Relaxed surfaces of Y5Rh2Te2 (Cmce)

Miller indices refer to the conventional cell with roughly a = 15.6 Å, b = 7.8 Å, c = 7.8 Å. A slab's termination, or an adsorbate's site, needn't be the most stable one. Unless it was free, the lattice is the bulk crystal's, which may come from another functional.

A (100) slab with O added as an adsorbate (1 O, 8 Rh, 8 Te and 20 Y atoms), relaxed in RPBE with the first 18 atoms held:
37
Lattice="7.8256 0 0 0 7.8469 0 0 0 29.8985" pbc="T T F"
Te 0 0 6.442
Te 3.913 3.923 6.442
Y 2.589 1.332 7.909
Y 6.502 2.591 7.909
Y 1.324 5.255 7.909
Y 5.236 6.515 7.909
Y 0 0 9.748
Rh 4.973 1.069 9.738
Rh 1.06 2.854 9.738
Y 3.913 3.923 9.748
Rh 6.766 4.993 9.738
Rh 2.853 6.778 9.738
Y 2.658 1.267 11.6
Y 6.571 2.656 11.6
Y 1.255 5.191 11.6
Y 5.167 6.58 11.6
Te 0 0 13.06
Te 3.913 3.923 13.06
Te 3.928 0.021 14.335
Te 0.015 3.938 14.336
Y 1.223 1.24 15.801
Y 5.209 2.672 15.824
Y 2.669 5.238 15.818
Y 6.555 6.567 15.81
Rh 4.996 5.031 17.526
Rh 6.782 1.05 17.634
Rh 2.856 2.86 17.605
Rh 1.033 6.792 17.635
Y 3.887 0.068 17.66
Y 0.068 3.905 17.66
Y 1.242 1.254 19.455
Y 5.192 2.693 19.622
Y 2.688 5.214 19.623
Y 6.218 6.233 19.759
O 4.698 4.705 20.241
Te 3.867 0.182 20.995
Te 0.186 3.874 20.998

A (100) slab with O added as an adsorbate (1 O, 8 Rh, 8 Te and 20 Y atoms), relaxed in RPBE with the first 18 atoms held:
37
Lattice="7.8256 0 0 0 7.8469 0 0 0 29.8985" pbc="T T F"
Te 0 0 6.442
Te 3.913 3.923 6.442
Y 2.589 1.332 7.909
Y 6.502 2.591 7.909
Y 1.324 5.255 7.909
Y 5.236 6.515 7.909
Y 0 0 9.748
Rh 4.973 1.069 9.738
Rh 1.06 2.854 9.738
Y 3.913 3.923 9.748
Rh 6.766 4.993 9.738
Rh 2.853 6.778 9.738
Y 2.658 1.267 11.6
Y 6.571 2.656 11.6
Y 1.255 5.191 11.6
Y 5.167 6.58 11.6
Te 0 0 13.06
Te 3.913 3.923 13.06
Te 3.913 0 14.323
Te 0 3.923 14.325
Y 1.261 1.271 15.834
Y 5.159 2.663 15.796
Y 2.667 5.184 15.796
Y 6.564 6.576 15.834
Rh 6.739 1.097 17.557
Rh 2.88 2.876 17.617
Rh 4.945 4.971 17.617
Rh 1.086 6.75 17.557
Y 3.913 0 17.674
Y 0 3.923 17.67
Y 5.247 2.582 19.492
Y 2.579 5.265 19.492
Y 1.219 1.229 19.755
Y 6.607 6.618 19.755
O 0 0 20.82
Te 3.913 0 20.946
Te 0 3.923 20.946

A (100) slab (8 Rh, 8 Te and 20 Y atoms), relaxed in RPBE with the first 18 atoms held:
36
Lattice="7.8256 0 0 0 7.8469 0 0 0 29.8985" pbc="T T F"
Te 0 0 6.442
Te 3.913 3.923 6.442
Y 2.589 1.332 7.909
Y 6.502 2.591 7.909
Y 1.324 5.255 7.909
Y 5.236 6.515 7.909
Y 0 0 9.748
Rh 4.973 1.069 9.738
Rh 1.06 2.854 9.738
Y 3.913 3.923 9.748
Rh 6.766 4.993 9.738
Rh 2.853 6.778 9.738
Y 2.658 1.267 11.6
Y 6.571 2.656 11.6
Y 1.255 5.191 11.6
Y 5.167 6.58 11.6
Te 0 0 13.06
Te 3.913 3.923 13.06
Te 3.916 0.003 14.339
Te 0.002 3.926 14.339
Y 1.257 1.27 15.803
Y 5.169 2.663 15.805
Y 2.663 5.193 15.804
Y 6.576 6.586 15.807
Y 3.914 0.005 17.651
Rh 6.769 1.07 17.663
Rh 2.855 2.856 17.664
Y 0.004 3.926 17.651
Rh 4.971 4.992 17.667
Rh 1.06 6.781 17.664
Y 1.32 1.329 19.488
Y 5.237 2.595 19.488
Y 2.592 5.256 19.488
Y 6.501 6.516 19.487
Te 3.911 0 20.961
Te 0 3.923 20.961

A (100) slab with O2H added as an adsorbate (1 H, 2 O, 8 Rh, 8 Te and 20 Y atoms), relaxed in RPBE with the first 18 atoms held:
39
Lattice="7.8256 0 0 0 7.8469 0 0 0 29.8985" pbc="T T F"
Te 0 0 6.442
Te 3.913 3.923 6.442
Y 2.589 1.332 7.909
Y 6.502 2.591 7.909
Y 1.324 5.255 7.909
Y 5.236 6.515 7.909
Y 0 0 9.748
Rh 4.973 1.069 9.738
Rh 1.06 2.854 9.738
Y 3.913 3.923 9.748
Rh 6.766 4.993 9.738
Rh 2.853 6.778 9.738
Y 2.658 1.267 11.6
Y 6.571 2.656 11.6
Y 1.255 5.191 11.6
Y 5.167 6.58 11.6
Te 0 0 13.06
Te 3.913 3.923 13.06
Te 3.901 0.026 14.334
Te 7.803 3.947 14.33
Y 1.225 1.305 15.804
Y 5.19 2.647 15.837
Y 2.675 5.181 15.803
Y 6.549 6.622 15.814
Rh 6.759 1.108 17.53
Rh 2.849 2.852 17.571
Rh 4.984 5.003 17.571
Rh 1.047 6.802 17.573
Y 0.046 4.001 17.696
Y 3.843 7.815 17.691
Y 1.224 1.276 19.624
Y 2.864 4.992 19.577
Y 6.578 6.631 19.616
Y 5.481 2.353 19.934
O 7.043 0.793 20.264
O 4.082 3.754 21.028
Te 0.114 4.131 20.994
Te 3.712 7.739 20.992
H 4.004 3.833 21.991

A (100) slab with H added as an adsorbate (1 H, 8 Rh, 8 Te and 20 Y atoms), relaxed in RPBE with the first 18 atoms held:
37
Lattice="7.8256 0 0 0 7.8469 0 0 0 29.8985" pbc="T T F"
Te 0 0 6.442
Te 3.913 3.923 6.442
Y 2.589 1.332 7.909
Y 6.502 2.591 7.909
Y 1.324 5.255 7.909
Y 5.236 6.515 7.909
Y 0 0 9.748
Rh 4.973 1.069 9.738
Rh 1.06 2.854 9.738
Y 3.913 3.923 9.748
Rh 6.766 4.993 9.738
Rh 2.853 6.778 9.738
Y 2.658 1.267 11.6
Y 6.571 2.656 11.6
Y 1.255 5.191 11.6
Y 5.167 6.58 11.6
Te 0 0 13.06
Te 3.913 3.923 13.06
Te 0.013 3.909 14.348
Te 3.917 7.83 14.349
Y 1.251 1.229 15.812
Y 5.161 2.655 15.799
Y 2.657 5.183 15.795
Y 6.6 6.574 15.802
Rh 6.767 1.055 17.661
Rh 2.867 2.82 17.669
Y 0.003 3.89 17.654
Rh 5 4.974 17.666
Rh 1.064 6.755 17.729
Y 3.941 7.831 17.654
Y 1.34 1.317 19.538
Y 5.266 2.552 19.508
Y 2.667 5.166 19.478
Y 6.505 6.488 19.541
H 0.987 6.856 19.528
Te 0.039 3.852 20.959
Te 3.973 7.8 20.96

A (100) slab with H added as an adsorbate (1 H, 8 Rh, 8 Te and 20 Y atoms), relaxed in RPBE with the first 18 atoms held:
37
Lattice="7.8256 0 0 0 7.8469 0 0 0 29.8985" pbc="T T F"
Te 0 0 6.442
Te 3.913 3.923 6.442
Y 2.589 1.332 7.909
Y 6.502 2.591 7.909
Y 1.324 5.255 7.909
Y 5.236 6.515 7.909
Y 0 0 9.748
Rh 4.973 1.069 9.738
Rh 1.06 2.854 9.738
Y 3.913 3.923 9.748
Rh 6.766 4.993 9.738
Rh 2.853 6.778 9.738
Y 2.658 1.267 11.6
Y 6.571 2.656 11.6
Y 1.255 5.191 11.6
Y 5.167 6.58 11.6
Te 0 0 13.06
Te 3.913 3.923 13.06
Te 0.001 3.929 14.331
Te 3.895 7.833 14.331
Y 1.261 1.273 15.816
Y 5.17 2.642 15.791
Y 2.681 5.156 15.824
Y 6.556 6.566 15.813
Rh 6.739 1.088 17.552
Rh 1.039 6.788 17.644
Rh 2.898 2.83 17.653
Y 0.023 3.938 17.662
Rh 4.983 4.942 17.65
Y 3.889 7.809 17.663
Y 1.242 1.255 19.543
Y 2.688 5.143 19.462
Y 6.565 6.585 19.549
Y 5.461 2.352 19.637
H 7.054 0.758 20.473
Te 0.061 3.984 20.94
Te 3.834 7.771 20.943

A (100) slab with H added as an adsorbate (1 H, 8 Rh, 8 Te and 20 Y atoms), relaxed in RPBE with the first 18 atoms held:
37
Lattice="7.8256 0 0 0 7.8469 0 0 0 29.8985" pbc="T T F"
Te 0 0 6.442
Te 3.913 3.923 6.442
Y 2.589 1.332 7.909
Y 6.502 2.591 7.909
Y 1.324 5.255 7.909
Y 5.236 6.515 7.909
Y 0 0 9.748
Rh 4.973 1.069 9.738
Rh 1.06 2.854 9.738
Y 3.913 3.923 9.748
Rh 6.766 4.993 9.738
Rh 2.853 6.778 9.738
Y 2.658 1.267 11.6
Y 6.571 2.656 11.6
Y 1.255 5.191 11.6
Y 5.167 6.58 11.6
Te 0 0 13.06
Te 3.913 3.923 13.06
Te 0.003 3.922 14.331
Te 3.914 7.846 14.33
Y 1.255 1.261 15.816
Y 5.157 2.666 15.807
Y 2.673 5.179 15.808
Y 6.572 6.581 15.815
Rh 6.752 1.081 17.609
Rh 2.861 2.856 17.639
Rh 4.968 4.987 17.639
Rh 1.073 6.763 17.609
Y 0.002 3.923 17.668
Y 3.914 7.845 17.673
Y 5.234 2.593 19.502
Y 2.594 5.249 19.5
Y 1.24 1.243 19.591
Y 6.595 6.601 19.59
Te 3.921 -0.001 20.934
Te 7.824 3.916 20.933
H 0.017 7.832 20.854

A (100) slab with CH3 added as an adsorbate (1 C, 3 H, 8 Rh, 8 Te and 20 Y atoms), relaxed in RPBE with the first 18 atoms held:
40
Lattice="7.8256 0 0 0 7.8469 0 0 0 29.8985" pbc="T T F"
Te 0 0 6.442
Te 3.913 3.923 6.442
Y 2.589 1.332 7.909
Y 6.502 2.591 7.909
Y 1.324 5.255 7.909
Y 5.236 6.515 7.909
Y 0 0 9.748
Rh 4.973 1.069 9.738
Rh 1.06 2.854 9.738
Y 3.913 3.923 9.748
Rh 6.766 4.993 9.738
Rh 2.853 6.778 9.738
Y 2.658 1.267 11.6
Y 6.571 2.656 11.6
Y 1.255 5.191 11.6
Y 5.167 6.58 11.6
Te 0 0 13.06
Te 3.913 3.923 13.06
Te 3.912 0.001 14.332
Te 0.001 3.923 14.331
Y 1.238 1.255 15.807
Y 5.164 2.661 15.818
Y 2.661 5.183 15.817
Y 6.585 6.594 15.803
Rh 6.763 1.068 17.634
Rh 2.842 2.85 17.628
Rh 4.984 5.009 17.617
Rh 1.058 6.771 17.636
Y 0 3.924 17.673
Y 3.907 7.846 17.668
Y 1.294 1.309 19.476
Y 6.51 6.528 19.48
Y 5.121 2.707 19.612
Y 2.704 5.14 19.624
Te 3.902 0.01 20.916
Te 7.821 3.92 20.919
C 3.973 3.982 21.55
H 4.283 3.032 22.034
H 2.975 4.146 22.008
H 4.626 4.751 21.995
